Relaxed structures: Pna21 ZnGeN2(010) on Pnna BiNbO4(010)

1 cell of ZnGeN2(010) on 1 of BiNbO4(010), with [001] along [001]; the film is strained by +4.4% and −3.9% in the plane and −0.3% along its normal. The learned potential PET-MAD placed the film on the substrate, for up to three pairs of terminations. DFT then relaxed up to 6 Å on each side of the interface, with the rest of the substrate held and the rest of the film rigid, and the same atoms of each slab alone.

The interface (8 Bi, 12 Ge, 24 N, 8 Nb, 32 O and 12 Zn atoms), relaxed in r2SCAN+rVV10:
96
Lattice="4.9798 0 0 0 5.6805 0 0 0 56" pbc="T T F"
Bi 3.579 4.158 7.338
O 4.368 2.336 7.913
O 0.292 5.044 8.057
O 2.464 0.698 9.116
O 2.586 3.715 9.133
Nb 3.707 1.892 9.682
Nb 1.115 4.854 9.797
O 0.068 3.488 10.437
O 4.965 0.695 10.466
O 2.889 2.359 11.453
O 2.036 5.189 11.553
Bi 1.369 1.42 12.647
Bi 3.611 4.26 12.647
O 2.907 0.469 13.801
O 2.073 3.31 13.801
O 0.025 2.041 14.895
O 4.955 4.881 14.895
Nb 3.735 0.859 15.565
Nb 1.245 3.699 15.565
O 2.465 2.041 16.235
O 2.515 4.881 16.235
O 4.563 0.469 17.329
O 0.417 3.31 17.329
Bi 1.121 1.42 18.483
Bi 3.859 4.26 18.483
O 4.563 2.371 19.637
O 0.417 5.211 19.637
O 2.465 0.799 20.731
O 2.515 3.639 20.731
Nb 3.735 1.981 21.401
Nb 1.245 4.821 21.401
O 0.025 0.799 22.071
O 4.955 3.639 22.071
O 2.907 2.371 23.165
O 2.073 5.211 23.165
Bi 1.369 1.42 24.319
Bi 3.611 4.26 24.319
O 3.047 0.587 25.351
O 1.983 3.369 25.404
O 4.729 2.522 26.573
O 0.285 5.33 26.74
Nb 3.91 0.928 27.108
Nb 1.385 3.678 27.319
O 2.771 4.824 27.559
O 2.165 1.899 27.742
O 4.296 0.974 29.036
O 0.858 3.844 29.226
Bi 1.437 0.581 29.404
Zn 3.98 1.867 31.003
Ge 1.483 3.518 30.966
N 3.271 3.724 30.987
N 0.964 1.812 31.103
N 0.786 4.517 32.357
Ge 3.923 4.544 32.483
N 3.454 0.678 32.616
Zn 1.463 0.717 32.652
N 3.444 3.53 34.014
Ge 3.945 1.716 34.11
Zn 1.43 3.633 34.126
N 0.801 1.684 34.261
N 3.295 0.885 35.633
Zn 3.919 4.606 35.691
Ge 1.456 0.843 35.761
N 0.949 4.715 35.822
N 0.948 1.875 37.223
Zn 3.923 1.773 37.344
Ge 1.454 3.688 37.308
N 3.297 3.73 37.414
N 0.806 4.515 38.833
Zn 1.436 0.79 38.902
Ge 3.944 4.555 38.938
N 3.44 0.689 39.024
N 3.439 3.529 40.425
Ge 3.945 1.716 40.51
Zn 1.435 3.63 40.545
N 0.807 1.674 40.614
N 3.298 0.889 42.034
Ge 1.455 0.848 42.138
Zn 3.923 4.613 42.103
N 0.949 4.715 42.224
N 0.948 1.875 43.625
Zn 3.923 1.773 43.746
Ge 1.454 3.688 43.71
N 3.297 3.73 43.816
N 0.814 4.507 45.242
Zn 1.435 0.786 45.258
Ge 3.951 4.555 45.329
N 3.443 0.692 45.417
N 3.442 3.525 46.824
Ge 3.93 1.723 46.924
N 0.792 1.694 47.03
Zn 1.448 3.598 47.014
Ge 1.536 0.543 48.233
N 3.275 0.857 48.406
Zn 4.039 4.705 48.364
N 0.937 4.637 48.668

The strained slab of Pna21 ZnGeN2(010) alone (12 Ge, 24 N and 12 Zn atoms), relaxed in r2SCAN+rVV10:
48
Lattice="4.9798 0 0 0 5.6805 0 0 0 32" pbc="T T F"
N 0.947 1.773 7.056
N 3.28 3.677 7.326
Zn 4.043 1.84 7.354
Ge 1.538 3.369 7.479
Zn 1.445 0.744 8.708
N 0.797 4.515 8.705
Ge 3.934 4.547 8.802
N 3.439 0.668 8.904
N 3.446 3.516 10.314
Ge 3.953 1.701 10.393
N 0.816 1.654 10.483
Zn 1.436 3.614 10.457
N 3.301 0.874 11.914
Ge 1.458 0.837 12.009
Zn 3.924 4.599 11.98
N 0.952 4.704 12.097
N 0.952 1.864 13.498
Zn 3.926 1.762 13.62
Ge 1.458 3.677 13.584
N 3.3 3.719 13.69
N 0.81 4.505 15.108
Zn 1.439 0.779 15.178
Ge 3.948 4.545 15.213
N 3.444 0.678 15.3
N 3.443 3.518 16.7
Ge 3.948 1.705 16.786
Zn 1.438 3.62 16.82
N 0.811 1.663 16.889
N 3.302 0.878 18.309
Ge 1.458 0.837 18.414
Zn 3.927 4.602 18.378
N 0.952 4.704 18.499
N 0.952 1.864 19.9
Zn 3.926 1.762 20.022
Ge 1.458 3.677 19.986
N 3.3 3.719 20.092
Zn 1.439 0.775 21.533
N 0.817 4.496 21.518
Ge 3.955 4.544 21.604
N 3.447 0.681 21.693
N 3.446 3.515 23.099
Ge 3.933 1.712 23.199
N 0.796 1.683 23.305
Zn 1.452 3.587 23.29
Ge 1.539 0.532 24.509
Zn 4.043 4.695 24.639
N 3.279 0.846 24.682
N 0.941 4.626 24.944

The interface (8 Bi, 12 Ge, 24 N, 8 Nb, 32 O and 12 Zn atoms), relaxed in r2SCAN+rVV10:
96
Lattice="4.9798 0 0 0 5.6805 0 0 0 56" pbc="T T F"
Bi 3.579 4.158 7.282
O 4.368 2.336 7.858
O 0.292 5.044 8.002
O 2.464 0.698 9.061
O 2.586 3.715 9.078
Nb 3.707 1.892 9.627
Nb 1.115 4.854 9.741
O 4.965 0.695 10.41
O 0.068 3.488 10.381
O 2.889 2.359 11.397
O 2.036 5.189 11.498
Bi 1.369 1.42 12.591
Bi 3.611 4.26 12.591
O 2.907 0.469 13.745
O 2.073 3.31 13.745
O 0.025 2.041 14.839
O 4.955 4.881 14.839
Nb 3.735 0.859 15.509
Nb 1.245 3.699 15.509
O 2.465 2.041 16.179
O 2.515 4.881 16.179
O 4.563 0.469 17.273
O 0.417 3.31 17.273
Bi 1.121 1.42 18.427
Bi 3.859 4.26 18.427
O 4.563 2.371 19.581
O 0.417 5.211 19.581
O 2.465 0.799 20.675
O 2.515 3.639 20.675
Nb 3.735 1.981 21.345
Nb 1.245 4.821 21.345
O 0.025 0.799 22.015
O 4.955 3.639 22.015
O 2.907 2.371 23.109
O 2.073 5.211 23.109
Bi 1.369 1.42 24.263
Bi 3.611 4.26 24.263
O 2.978 0.515 25.367
O 1.993 3.401 25.426
O 0.265 1.739 26.568
O 4.679 4.481 26.653
Nb 3.967 0.545 27.155
Nb 1.311 3.529 27.256
O 2.667 2.126 27.701
O 2.167 5.041 27.759
O 4.233 0.53 28.987
O 0.69 2.977 29.217
Bi 2.216 1.337 29.625
N 3.189 2.951 30.852
Ge 4.965 3.236 30.871
N 0.599 4.899 31.213
Zn 2.491 4.665 31.298
N 0.593 2.1 32.327
Ge 0.069 0.308 32.548
Zn 2.59 2.196 32.638
N 3.203 0.242 32.682
Zn 0.117 3.219 34.08
N 0.713 5.197 34.123
Ge 2.551 5.134 34.231
N 3.077 3.319 34.276
N 3.073 0.499 35.685
Zn 0.096 0.4 35.802
Ge 2.561 2.302 35.761
N 0.72 2.355 35.852
N 3.21 3.14 37.271
Zn 2.581 5.096 37.34
Ge 0.073 3.18 37.376
N 0.576 4.995 37.462
Ge 0.072 0.341 38.949
N 0.577 2.154 38.863
Zn 2.582 2.255 38.983
N 3.209 0.299 39.052
Zn 0.094 3.238 40.541
N 0.719 5.194 40.472
Ge 2.562 5.154 40.577
N 3.068 3.34 40.662
N 3.068 0.5 42.063
Ge 2.563 2.313 42.149
Zn 0.094 0.398 42.185
N 0.72 2.355 42.255
N 3.21 3.14 43.673
Zn 2.581 5.096 43.743
Ge 0.073 3.18 43.779
N 0.576 4.995 43.865
Ge 0.066 0.345 45.334
N 0.571 2.163 45.273
Zn 2.578 2.236 45.34
N 3.203 0.286 45.449
N 0.709 5.213 46.878
Zn 0.088 3.284 47.017
Ge 2.547 5.152 46.992
N 3.089 3.36 47.082
Ge 2.369 2.168 48.279
N 3.076 0.509 48.435
Zn 4.976 0.664 48.379
N 0.703 2.415 48.71

The strained slab of Pna21 ZnGeN2(010) alone (12 Ge, 24 N and 12 Zn atoms), relaxed in r2SCAN+rVV10:
48
Lattice="4.9798 0 0 0 5.6805 0 0 0 32" pbc="T T F"
N 3.188 3.079 7.058
N 0.591 4.982 7.342
Zn 2.5 4.846 7.368
Ge 4.862 3.318 7.47
N 0.599 2.133 8.694
Zn 2.582 2.206 8.737
Ge 0.064 0.34 8.774
N 3.206 0.282 8.896
N 0.716 5.205 10.325
Zn 0.095 3.252 10.411
Ge 2.559 5.145 10.431
N 3.065 3.33 10.492
N 3.069 0.499 11.907
Zn 0.095 0.395 12.027
Ge 2.568 2.308 11.977
N 0.724 2.351 12.088
N 3.214 3.136 13.507
Ge 0.076 3.176 13.612
Zn 2.584 5.091 13.576
N 0.58 4.99 13.698
N 0.581 2.15 15.099
Ge 0.076 0.336 15.184
Zn 2.586 2.251 15.219
N 3.213 0.294 15.288
N 0.722 5.19 16.708
Zn 0.097 3.233 16.777
Ge 2.565 5.149 16.812
N 3.071 3.335 16.898
N 3.072 0.495 18.299
Zn 0.098 0.394 18.42
Ge 2.566 2.309 18.384
N 0.724 2.351 18.49
N 3.214 3.136 19.909
Ge 0.076 3.176 20.014
Zn 2.584 5.091 19.978
N 0.58 4.99 20.1
N 0.575 2.158 21.509
Ge 0.069 0.341 21.57
Zn 2.582 2.232 21.575
N 3.206 0.281 21.685
N 0.712 5.209 23.114
Ge 2.55 5.147 23.228
Zn 0.092 3.279 23.253
N 3.092 3.356 23.317
Ge 2.372 2.163 24.515
Zn 4.979 0.66 24.614
N 3.079 0.504 24.671
N 0.706 2.411 24.945
